Relaxed surfaces of CoIr7 (Fm-3m)

Miller indices refer to the conventional cell with roughly a = 7.7 Å. A slab's termination, or an adsorbate's site, needn't be the most stable one. Unless it was free, the lattice is the bulk crystal's, which may come from another functional.

A (111) slab (3 Co and 21 Ir atoms, net moment 10.8 μB), relaxed in r2SCAN with the first 8 atoms held:
24
Lattice="5.4041 0 0 -2.7021 4.6801 0 0 0 25.3511" pbc="T T F"
Ir 1.351 0.78 11.572
Ir 4.053 0.78 11.572
Co 0 3.12 11.572
Ir 2.702 3.12 11.572
Ir 0 0 13.779
Ir 2.702 0 13.779
Ir -1.351 2.34 13.779
Ir 1.351 2.34 13.779
Co 0 0 7.206
Ir 2.702 0.003 7.215
Ir 1.354 2.338 7.215
Ir 4.05 2.338 7.215
Ir 0 1.558 9.368
Ir 2.702 1.56 9.387
Ir -1.353 3.901 9.368
Ir 1.353 3.901 9.368
Ir 0 1.56 15.981
Co 2.702 1.56 15.994
Ir -1.351 3.9 15.981
Ir 1.351 3.9 15.981
Ir 1.375 0.794 18.122
Ir 4.029 0.794 18.122
Ir 0 3.12 18.128
Ir 2.702 3.092 18.122

A (110) slab (4 Co and 28 Ir atoms, net moment 14.4 μB), relaxed in r2SCAN:
32
Lattice="5.4041 0 0 0 7.6426 0 0 0 25.1282" pbc="T T F"
Ir 1.331 1.882 7.341
Ir 4.074 1.882 7.341
Co 0 0.035 8.554
Ir 2.702 0.036 8.572
Ir 0 3.791 8.591
Ir 2.702 3.788 8.585
Ir 1.358 5.737 9.748
Ir 4.047 5.737 9.748
Ir 1.356 1.922 9.927
Ir 4.048 1.922 9.927
Ir 0 3.826 11.249
Co 2.702 3.854 11.236
Ir 0 7.634 11.222
Ir 2.702 7.633 11.246
Ir 1.348 5.731 12.54
Ir 4.056 5.731 12.54
Ir 1.354 1.91 12.588
Ir 4.05 1.91 12.588
Co 0 0.033 13.893
Ir 2.702 0.005 13.879
Ir 0 3.811 13.882
Ir 2.702 3.813 13.906
Ir 1.346 5.743 15.202
Ir 4.058 5.743 15.202
Ir 1.345 1.916 15.38
Ir 4.06 1.916 15.38
Ir 0 7.609 16.543
Ir 2.702 7.612 16.537
Ir 0 3.857 16.556
Co 2.702 3.857 16.574
Ir 1.371 5.703 17.788
Ir 4.033 5.703 17.788

A (331) slab (6 Co and 42 Ir atoms, net moment 21.5 μB), relaxed in r2SCAN with the first 16 atoms held:
48
Lattice="5.4041 0 0 2.7021 11.778 0 0 0 23.9633" pbc="T T F"
Co 2.702 5.579 10.667
Ir 5.404 5.579 10.667
Ir 4.053 11.468 10.667
Ir 6.755 11.468 10.667
Ir 2.702 1.86 11.543
Ir 5.404 1.86 11.543
Ir 4.053 7.749 11.543
Ir 6.755 7.749 11.543
Ir 1.351 4.029 12.42
Ir 4.053 4.029 12.42
Ir 2.702 9.918 12.42
Co 5.404 9.918 12.42
Ir 1.351 0.31 13.297
Ir 4.053 0.31 13.297
Ir 2.702 6.199 13.297
Ir 5.404 6.199 13.297
Ir 1.318 2.789 7.317
Ir 4.086 2.788 7.318
Ir 2.702 8.721 7.286
Co 5.405 8.715 7.338
Ir 2.702 4.913 8.1
Ir 5.405 4.916 8.106
Ir 4.047 10.798 8.086
Ir 6.762 10.799 8.085
Ir 2.702 1.165 8.809
Co 5.405 1.164 8.794
Ir 4.044 7.068 8.829
Ir 6.765 7.069 8.83
Ir 1.359 3.412 9.834
Ir 4.045 3.413 9.834
Ir 2.702 9.285 9.82
Ir 5.404 9.276 9.823
Ir 2.701 2.488 14.147
Ir 4.055 8.38 14.129
Ir 6.753 8.38 14.129
Co 5.403 2.501 14.154
Ir 1.337 4.704 15.133
Ir 4.067 4.703 15.133
Ir 2.702 10.579 15.102
Ir 5.404 10.584 15.131
Ir 1.323 0.997 15.864
Ir 4.08 0.997 15.865
Co 2.702 6.846 15.896
Ir 5.403 6.863 15.865
Ir 2.702 3.065 16.651
Ir 5.404 3.071 16.659
Ir 4.032 8.911 16.668
Ir 6.776 8.91 16.667

A (211) slab (7 Co and 49 Ir atoms, net moment 26.3 μB), relaxed in r2SCAN with the first 24 atoms held:
56
Lattice="5.4041 0 0 0 13.2373 0 0 0 24.4602" pbc="T T F"
Ir 1.351 2.206 10.28
Ir 4.053 2.206 10.28
Ir 1.351 8.825 10.28
Ir 4.053 8.825 10.28
Co 0 0 11.06
Ir 2.702 0 11.06
Ir 0 6.619 11.06
Ir 2.702 6.619 11.06
Ir 1.351 4.412 11.84
Ir 4.053 4.412 11.84
Ir 1.351 11.031 11.84
Ir 4.053 11.031 11.84
Ir 0 2.206 12.62
Ir 2.702 2.206 12.62
Ir 0 8.825 12.62
Co 2.702 8.825 12.62
Ir 1.351 0 13.4
Ir 4.053 0 13.4
Ir 1.351 6.619 13.4
Ir 4.053 6.619 13.4
Co 0 4.412 14.18
Ir 2.702 4.412 14.18
Ir 0 11.031 14.18
Ir 2.702 11.031 14.18
Ir 1.376 4.387 7.312
Ir 4.029 4.387 7.312
Ir 1.308 10.9 7.285
Ir 4.096 10.9 7.285
Ir 0 2.227 8.005
Ir 2.702 2.266 8.012
Co 0 8.815 8.016
Ir 2.702 8.818 8.007
Ir 1.339 0.021 8.68
Ir 4.065 0.021 8.68
Ir 1.363 6.619 8.689
Ir 4.041 6.619 8.689
Ir 0 4.433 9.519
Co 2.702 4.438 9.505
Ir 0 11.071 9.52
Ir 2.702 11.067 9.518
Ir 1.347 2.176 14.945
Ir 4.057 2.176 14.945
Ir 1.348 8.787 14.952
Ir 4.057 8.787 14.952
Ir 0 6.574 15.761
Ir 2.702 6.605 15.754
Ir 0 13.197 15.812
Co 2.702 0.012 15.913
Ir 1.326 4.399 16.449
Ir 4.078 4.399 16.449
Ir 1.355 11.042 16.466
Ir 4.049 11.042 16.466
Co 0 8.911 17.13
Ir 0 2.249 17.157
Ir 2.702 2.275 17.17
Ir 2.702 8.907 17.173
